Relaxed surfaces of OC53 (R3m)

Miller indices refer to the conventional cell with roughly a = 7.5 Å, c = 18.6 Å. A slab's termination, or an adsorbate's site, needn't be the most stable one. Unless it was free, the lattice is the bulk crystal's, which may come from another functional.

A (10-11) slab (106 C and 2 O atoms), relaxed in r2SCAN with the first 36 atoms held:
108
Lattice="7.5624 0 0 -3.7812 6.5978 0 0 0 23.9148" pbc="T T F"
C 0 1.73 10.549
C 2.509 1.471 10.639
C 5.053 1.471 10.639
C -1.27 3.68 10.642
C 1.27 3.68 10.642
C 3.781 3.663 10.639
C -2.44 5.787 10.619
C 2.44 5.787 10.619
C 0 5.87 10.639
C -1.247 2.222 11.14
C 1.247 2.222 11.14
C 2.51 0.001 11.157
C 5.053 0.001 11.157
C 3.781 2.194 11.155
C -2.512 4.388 11.154
C 0 4.405 11.157
C 2.512 4.388 11.154
O 3.781 6.401 11.224
C -1.254 2.19 12.69
C 1.254 2.19 12.69
C 3.781 2.19 12.701
C 0 4.391 12.701
C 2.518 4.387 12.704
C 5.044 4.387 12.704
C -1.263 6.587 12.7
C 1.263 6.587 12.7
C 3.781 6.556 12.812
C 1.256 0.719 13.206
C 3.781 0.723 13.215
C 6.306 0.719 13.206
C 0 2.921 13.213
C 2.519 2.917 13.219
C 5.044 2.917 13.219
C -1.26 5.118 13.217
C 1.26 5.118 13.217
C 3.781 5.116 13.228
C -1.238 2.162 6.534
C 1.238 2.162 6.534
C 0 2.885 6.471
C 0 4.328 6.549
C 3.781 2.147 6.631
C 2.516 4.352 6.648
C 5.046 4.352 6.648
C -1.253 6.549 6.647
C 1.253 6.549 6.647
C 3.781 6.553 6.594
C 1.25 0.692 6.842
C 6.312 0.692 6.842
C 3.781 0.69 6.905
C 2.508 2.889 6.885
C 5.054 2.889 6.885
C -1.253 5.074 6.894
C 1.253 5.074 6.894
C 3.781 5.089 6.955
C 1.269 0.678 8.592
C 3.781 0.7 8.609
C 6.294 0.678 8.592
C 2.515 2.895 8.589
C 5.047 2.895 8.589
C -1.245 5.075 8.602
C 1.245 5.075 8.602
C 3.781 5.086 8.602
C 0 2.824 8.972
C 0 1.367 9.062
C 2.518 1.432 9.074
C 5.044 1.432 9.074
C -1.261 3.614 9.113
C 1.261 3.614 9.113
C 3.781 3.629 9.078
C -2.516 5.82 9.084
C 0 5.832 9.082
C 2.516 5.82 9.084
C -1.256 5.111 14.693
C 1.256 5.111 14.693
C 3.781 5.106 14.7
C 0 2.906 14.799
C 2.515 2.941 14.783
C 5.047 2.941 14.783
C 1.239 0.718 14.93
C 3.781 0.73 14.941
C 6.323 0.718 14.93
C 0 1.437 15.243
C -1.256 3.698 15.237
C 1.256 3.698 15.237
C 3.781 3.7 15.228
C -2.52 5.743 15.287
C 0 5.749 15.287
C 2.52 5.743 15.287
C 2.511 1.528 15.414
C 5.052 1.528 15.414
C -1.253 4.097 16.749
C 1.253 4.097 16.749
C 3.781 4.112 16.703
C -2.518 5.043 16.803
C 0 5.03 16.805
C 2.518 5.043 16.803
C 2.358 1.826 17.046
C 5.204 1.826 17.046
C -1.248 2.701 17.46
C 1.248 2.701 17.46
O 3.781 2.825 17.451
C 2.513 0.445 17.611
C 5.049 0.445 17.611
C 0 2.033 17.648
C -2.533 6.373 17.589
C 0 6.375 17.555
C 2.533 6.373 17.589
C 0 0.493 17.657

A (11-20) slab (159 C and 3 O atoms), relaxed in r2SCAN:
162
Lattice="7.6045 0 0 0.0839 10.7243 0 0 0 25.6376" pbc="T T F"
C 0.213 3.832 6.71
C 2.759 3.834 6.664
C 5.296 3.823 6.695
C 1.484 4.543 6.672
C 4.022 4.539 6.658
C 6.553 4.542 6.676
C 1.473 5.945 7.077
C 4.01 5.94 7.082
C 6.545 5.95 7.077
C 5.301 2.441 7.206
C 2.776 2.452 7.151
C 0.216 2.499 7.332
C 0.197 6.576 7.413
C 2.732 6.568 7.42
C 5.267 6.567 7.427
C 4.013 1.803 7.482
C 6.541 1.886 7.689
C 1.519 1.966 7.707
C 3.985 0.62 8.38
C 5.255 7.644 8.414
C 0.187 7.67 8.388
C 2.713 7.663 8.397
C 5.148 0.119 8.948
C 6.395 0.929 8.904
C 1.679 1.161 8.901
C 3.97 8.118 8.939
C 6.506 8.132 8.922
C 1.437 8.177 8.881
C 2.719 0.255 9.019
O 7.601 10.72 8.998
C 0.06 3.816 9.328
C 2.596 3.817 9.34
C 5.127 3.814 9.336
C 1.336 4.493 9.324
C 3.868 4.492 9.346
C 6.398 4.489 9.328
C 1.409 9.086 10.124
C 3.944 9.032 10.177
C 6.468 9.023 10.18
C 0.1 9.929 10.201
C 5.202 9.929 10.181
C 2.709 9.975 10.19
C 1.33 1.832 10.259
C 6.405 1.821 10.256
C 0.061 2.69 10.273
C 2.598 2.714 10.325
C 5.132 2.675 10.279
C 1.339 5.597 10.288
C 3.873 5.574 10.349
C 6.405 5.594 10.291
C 0.072 6.342 10.446
C 3.853 1.938 10.456
C 2.619 6.316 10.49
C 5.135 6.315 10.487
C 0.047 0.074 11.519
C 2.591 0.074 11.533
C 5.123 0.071 11.523
C 1.321 0.944 11.519
C 6.394 0.948 11.525
C 3.858 0.951 11.534
C 0.099 7.323 11.523
C 2.616 7.325 11.548
C 1.366 8.221 11.502
C 3.913 8.186 11.543
C 6.458 8.201 11.519
C 2.573 3.642 11.599
C 5.162 3.63 11.59
C 0.065 3.653 11.587
C 3.871 4.454 11.609
C 1.329 4.567 11.611
C 6.411 4.562 11.607
C 5.18 7.313 11.559
C 1.317 1.835 12.819
C 6.404 1.836 12.819
C 3.863 1.852 12.819
C 0.061 2.736 12.819
C 2.577 2.724 12.819
C 5.151 2.721 12.819
O 3.884 5.199 12.819
C 1.335 5.512 12.819
C 6.432 5.506 12.819
C 0.095 6.415 12.819
C 2.407 6.558 12.819
C 5.382 6.555 12.819
C 1.378 9.074 12.819
C 3.919 9.061 12.819
C 6.458 9.066 12.819
C 0.123 9.938 12.819
C 2.659 9.936 12.819
C 5.195 9.934 12.819
C 2.573 3.642 14.039
C 5.162 3.63 14.047
C 3.871 4.454 14.029
C 1.329 4.567 14.026
C 6.411 4.562 14.03
C 0.047 0.074 14.119
C 2.591 0.074 14.105
C 5.123 0.071 14.115
C 1.321 0.944 14.118
C 6.394 0.948 14.112
C 3.858 0.951 14.104
C 0.065 3.653 14.051
C 0.099 7.323 14.115
C 2.616 7.325 14.089
C 5.18 7.313 14.079
C 1.366 8.221 14.136
C 3.913 8.186 14.095
C 6.458 8.201 14.118
C 2.619 6.316 15.148
C 3.853 1.938 15.181
C 0.072 6.342 15.192
C 5.135 6.315 15.151
C 2.598 2.714 15.313
C 1.339 5.597 15.35
C 3.873 5.574 15.289
C 6.405 5.594 15.346
C 1.33 1.832 15.379
C 6.405 1.821 15.381
C 0.061 2.69 15.364
C 5.132 2.675 15.359
C 0.1 9.929 15.437
C 2.709 9.975 15.448
C 3.944 9.032 15.46
C 6.468 9.023 15.457
C 1.409 9.086 15.513
C 5.202 9.929 15.456
C 0.06 3.816 16.31
C 2.596 3.817 16.298
C 5.127 3.814 16.302
C 1.336 4.493 16.314
C 3.868 4.492 16.291
C 6.398 4.489 16.309
C 2.719 0.255 16.618
O 7.601 10.72 16.639
C 5.148 0.119 16.69
C 6.395 0.929 16.734
C 1.679 1.161 16.736
C 3.97 8.118 16.698
C 6.506 8.132 16.715
C 1.437 8.177 16.757
C 5.255 7.644 17.224
C 0.187 7.67 17.25
C 2.713 7.663 17.241
C 3.985 0.62 17.258
C 6.541 1.886 17.949
C 1.519 1.966 17.931
C 4.013 1.803 18.155
C 0.197 6.576 18.225
C 2.732 6.568 18.217
C 5.267 6.567 18.211
C 0.216 2.499 18.306
C 5.301 2.441 18.432
C 2.776 2.452 18.486
C 1.473 5.945 18.561
C 4.01 5.94 18.555
C 6.545 5.95 18.561
C 0.213 3.832 18.927
C 5.296 3.823 18.943
C 2.759 3.834 18.974
C 1.484 4.543 18.965
C 4.022 4.539 18.979
C 6.553 4.542 18.962

A (0001) slab (106 C and 2 O atoms), relaxed in r2SCAN with the first 36 atoms held:
108
Lattice="7.5624 0 0 -3.7812 6.5492 0 0 0 23.922" pbc="T T F"
C 1.341 0.774 10.593
C 6.221 0.774 10.593
C 3.781 5 10.593
C 3.781 0.728 10.665
C 0 2.907 10.659
C 2.521 2.911 10.665
C 5.041 2.911 10.665
C -1.263 5.096 10.659
C 1.263 5.096 10.659
O 0 0 10.973
C -1.254 2.174 11.181
C 1.254 2.174 11.181
C 3.781 2.183 11.186
C -2.525 4.376 11.181
C 0 4.366 11.182
C 2.525 4.376 11.181
C -1.271 6.548 11.181
C 1.271 6.548 11.181
C 2.509 0 12.74
C 5.053 0 12.74
C -1.255 2.173 12.74
C 1.255 2.173 12.74
C 3.781 2.183 12.741
C -2.527 4.376 12.74
C 0 4.366 12.736
C 2.527 4.376 12.74
C 0 0 13.014
C 0 1.44 13.283
C 2.519 1.454 13.256
C 5.044 1.454 13.256
C -1.263 3.637 13.251
C 1.263 3.637 13.251
C 3.781 3.641 13.256
C -2.534 5.829 13.283
C 0 5.824 13.251
C 2.534 5.829 13.283
C 0 0 6.632
C -1.261 2.186 6.646
C 1.261 2.186 6.646
C 3.781 2.183 6.617
C -2.519 4.364 6.646
C 2.519 4.364 6.646
C -1.258 6.548 6.646
C 1.258 6.548 6.646
C 0 4.366 6.658
C 0 1.455 6.921
C 2.523 1.457 6.895
C 5.039 1.457 6.895
C -1.261 3.638 6.923
C 1.261 3.638 6.923
C 3.781 3.636 6.895
C -2.522 5.822 6.921
C 0 5.822 6.923
C 2.522 5.822 6.921
C 0 1.461 8.605
C 2.528 1.459 8.598
C 5.035 1.459 8.598
C -1.259 3.64 8.618
C 1.259 3.64 8.618
C 3.781 3.631 8.598
C -2.516 5.819 8.605
C 0 5.819 8.618
C 2.516 5.819 8.605
C 1.273 0.735 9.075
C 3.781 0.727 9.095
C 6.289 0.735 9.075
C 0 2.911 9.099
C 2.521 2.911 9.095
C 5.042 2.911 9.095
C -1.26 5.094 9.099
C 1.26 5.094 9.099
C 3.781 5.079 9.075
C -1.259 3.639 14.84
C 1.259 3.639 14.84
C 0 5.82 14.84
C 0 1.448 14.943
C 2.514 1.451 14.853
C 5.048 1.451 14.853
C 3.781 3.646 14.853
C -2.527 5.825 14.943
C 2.527 5.825 14.943
C 1.264 0.73 15.261
C 3.781 0.722 15.34
C 6.299 0.73 15.261
C 2.516 2.914 15.34
C 5.047 2.914 15.34
C 3.781 5.09 15.261
C 0 2.927 15.374
C -1.246 5.086 15.374
C 1.246 5.086 15.374
C 3.781 0.732 17.015
C 0 2.797 16.958
C 2.524 2.909 17.015
C 5.038 2.909 17.015
C -1.359 5.151 16.958
C 1.359 5.151 16.958
C 3.781 2.183 17.32
C 2.492 0 17.4
C 5.07 0 17.4
C -1.246 2.158 17.4
C 1.246 2.158 17.4
C -2.535 4.391 17.4
C 2.535 4.391 17.4
O 0 4.366 17.48
C 1.249 0.721 17.58
C 6.314 0.721 17.58
C 3.781 5.107 17.58
C 0 0 17.757

A (10-14) slab (159 C and 3 O atoms), relaxed in r2SCAN with the first 54 atoms held:
162
Lattice="7.5624 0 0 0 10.7246 0 0 0 25.7027" pbc="T T F"
C 3.781 6.516 11.36
C 0 0.102 11.599
C 2.522 0.098 11.588
C 5.041 0.098 11.588
C 1.26 2.782 11.583
C 3.781 2.782 11.59
C 6.302 2.782 11.583
C 0 3.677 11.582
C 2.528 3.681 11.591
C 5.035 3.681 11.591
C 1.272 6.357 11.583
C 6.29 6.357 11.583
C 0 7.244 11.589
C 2.534 7.258 11.56
C 5.028 7.258 11.56
C 1.263 9.929 11.59
C 3.781 9.931 11.586
C 6.299 9.929 11.59
C 0 0.98 12.839
C 1.263 1.878 12.848
C 6.299 1.878 12.848
C 2.527 8.126 12.845
C 5.035 8.126 12.845
C 2.521 0.983 12.853
C 5.041 0.983 12.853
C 3.781 1.874 12.855
C 2.44 4.48 12.882
C 5.123 4.48 12.882
C 0 4.56 12.85
C 1.271 5.453 12.854
C 6.291 5.453 12.854
C 0 8.132 12.854
C 1.263 9.024 12.858
C 3.781 9.025 12.852
C 6.3 9.024 12.858
O 3.781 5.331 13.023
C 0 0.107 14.108
C 2.519 0.08 14.121
C 5.044 0.08 14.121
C 1.27 2.771 14.115
C 3.781 2.756 14.122
C 6.293 2.771 14.115
C 2.512 3.645 14.125
C 5.05 3.645 14.125
C 0 3.66 14.118
C 1.263 6.332 14.122
C 6.299 6.332 14.122
C 0 7.23 14.12
C 2.525 7.221 14.114
C 5.037 7.221 14.114
C 1.255 9.92 14.124
C 3.781 9.912 14.117
C 6.308 9.92 14.124
C 3.781 6.372 14.231
C 1.263 6.395 6.725
C 3.781 6.403 6.748
C 6.299 6.395 6.725
C 0 7.102 6.775
C 2.519 7.116 6.77
C 5.043 7.116 6.77
C 1.261 4.988 7.13
C 3.781 4.992 7.139
C 6.301 4.988 7.13
C 2.524 8.517 7.256
C 5.039 8.517 7.256
C 0 8.446 7.395
C 0 4.362 7.47
C 2.523 4.365 7.479
C 5.039 4.365 7.479
C 3.781 9.167 7.54
C 1.273 9.049 7.737
C 6.29 9.049 7.737
C 0 3.276 8.464
C 2.523 3.272 8.462
C 5.04 3.272 8.462
C 3.781 10.326 8.467
C 1.388 9.935 8.948
C 6.175 9.935 8.948
C 2.545 0.076 9.023
C 5.017 0.076 9.023
C 1.262 2.772 8.963
C 3.781 2.779 8.972
C 6.301 2.772 8.963
O 0 0.197 9.054
C 1.27 6.456 9.327
C 6.293 6.456 9.327
C 0 7.138 9.319
C 2.488 7.145 9.339
C 5.074 7.145 9.339
C 3.781 6.491 9.576
C 1.271 1.898 10.231
C 3.781 1.904 10.241
C 6.292 1.898 10.231
C 0 1.008 10.289
C 2.537 0.983 10.257
C 5.025 0.983 10.257
C 1.265 5.344 10.29
C 3.781 5.289 10.333
C 6.297 5.344 10.29
C 0 8.234 10.304
C 2.506 8.273 10.293
C 5.057 8.273 10.293
C 1.247 9.108 10.297
C 6.316 9.108 10.297
C 0 4.604 10.45
C 2.521 4.598 10.472
C 5.042 4.598 10.472
C 3.781 9.014 10.45
C 3.781 8.975 15.243
C 0 4.581 15.256
C 2.517 4.567 15.269
C 5.046 4.567 15.269
C 0 0.993 15.418
C 1.264 5.32 15.425
C 6.298 5.32 15.425
C 0 8.205 15.4
C 2.528 8.213 15.395
C 5.034 8.213 15.395
C 1.253 9.069 15.403
C 6.31 9.069 15.403
C 2.537 0.955 15.455
C 5.026 0.955 15.455
C 1.272 1.878 15.477
C 3.781 1.873 15.48
C 6.291 1.878 15.477
C 3.781 5.3 15.453
C 1.265 6.424 16.392
C 3.781 6.432 16.388
C 6.298 6.424 16.392
C 0 7.103 16.374
C 2.519 7.109 16.377
C 5.043 7.109 16.377
O 0 0.161 16.64
C 2.545 0.035 16.685
C 5.018 0.035 16.685
C 1.265 2.764 16.734
C 6.298 2.764 16.734
C 3.781 2.727 16.773
C 1.397 9.883 16.756
C 6.165 9.883 16.756
C 0 3.271 17.231
C 3.781 10.277 17.235
C 2.53 3.243 17.264
C 5.032 3.243 17.264
C 1.273 9.006 17.976
C 6.289 9.006 17.976
C 0 4.341 18.24
C 3.781 9.117 18.163
C 2.524 4.333 18.254
C 5.039 4.333 18.254
C 0 8.42 18.345
C 2.523 8.475 18.471
C 5.04 8.475 18.471
C 1.261 4.963 18.587
C 3.781 4.963 18.6
C 6.301 4.963 18.587
C 1.262 6.372 19.002
C 3.781 6.377 19.013
C 6.301 6.372 19.002
C 0 7.083 18.969
C 2.519 7.091 18.992
C 5.044 7.091 18.992
